Relaxed crystal structures

LaFe2P2 (I4/mmm), relaxed in PBE:
{"group": "I4/mmm", "cell": {"a": 3.814, "c": 10.943}, "sites": [["La", "2a", 0, 0, 0], ["Fe", "4d", 0, 0.5, 0.25], ["P", "4e", 0, 0, 0.3502]]}

Li2MnP2 (I-42d), relaxed in r2SCAN:
{"group": "I-42d", "cell": {"a": 6.065, "c": 9.993}, "sites": [["Mn", "4a", 0, 0, 0], ["Li", "8c", 0, 0, 0.3027], ["P", "8d", 0.1877, 0.25, 0.125]]}

MnCu2P2 (P-4m2), relaxed in r2SCAN:
{"group": "P-4m2", "cell": {"a": 3.766, "c": 5.661}, "sites": [["Mn", "1a", 0, 0, 0], ["Cu", "1c", 0.5, 0.5, 0.5], ["Cu", "1d", 0, 0, 0.5], ["P", "2g", 0, 0.5, 0.2556]]}

MnCu2P2 (P-4m2), relaxed in PBE:
{"group": "P-4m2", "cell": {"a": 3.76, "c": 5.329}, "sites": [["Mn", "1a", 0, 0, 0], ["Cu", "1c", 0.5, 0.5, 0.5], ["Cu", "1d", 0, 0, 0.5], ["P", "2g", 0, 0.5, 0.2253]]}

Li2MnP2 (P-3m1), relaxed in r2SCAN:
{"group": "P-3m1", "cell": {"a": 3.774, "c": 6.094}, "sites": [["Mn", "1a", 0, 0, 0], ["Li", "2d", "1/3", "2/3", 0.6347], ["P", "2d", "1/3", "2/3", 0.1971]]}

MnAg2P2 (P-3m1), relaxed in r2SCAN:
{"group": "P-3m1", "cell": {"a": 3.78, "c": 6.951}, "sites": [["Mn", "1a", 0, 0, 0], ["Ag", "2d", "1/3", "2/3", 0.6251], ["P", "2d", "1/3", "2/3", 0.1778]]}

FeCu2P2 (C2/m), relaxed in r2SCAN:
{"group": "C2/m", "cell": {"a": 6.538, "b": 3.679, "c": 5.724, "beta": 92.75}, "sites": [["Fe", "2a", 0, 0, 0], ["Cu", "4i", 0.3416, 0, 0.6346], ["P", "4i", 0.3264, 0, 0.2243]]}

MnCu2P2 (P-4m2), relaxed in r2SCAN:
{"group": "P-4m2", "cell": {"a": 3.919, "c": 5.162}, "sites": [["Mn", "1a", 0, 0, 0], ["Cu", "1b", 0.5, 0.5, 0], ["Cu", "1c", 0.5, 0.5, 0.5], ["P", "2g", 0, 0.5, 0.2526]]}
